Relaxed surfaces of P (Cmce)

Miller indices refer to the conventional cell with roughly a = 3.3 Å, b = 10.5 Å, c = 4.4 Å. A slab's termination, or an adsorbate's site, needn't be the most stable one. Unless it was free, the lattice is the bulk crystal's, which may come from another functional.

A (010) slab (P12), relaxed in r2SCAN+rVV10:
12
Lattice="3.3016 0 0 0 4.467 0 0 0 26.4539" pbc="T T F"
P 1.651 2.618 6.824
P 0 4.083 6.824
P 0 0.381 8.937
P 1.651 1.853 8.937
P 0 2.614 12.168
P 1.651 4.087 12.168
P 1.651 0.381 14.286
P 0 1.853 14.286
P 1.651 2.614 17.517
P 0 4.086 17.517
P 0 0.384 19.629
P 1.651 1.849 19.629
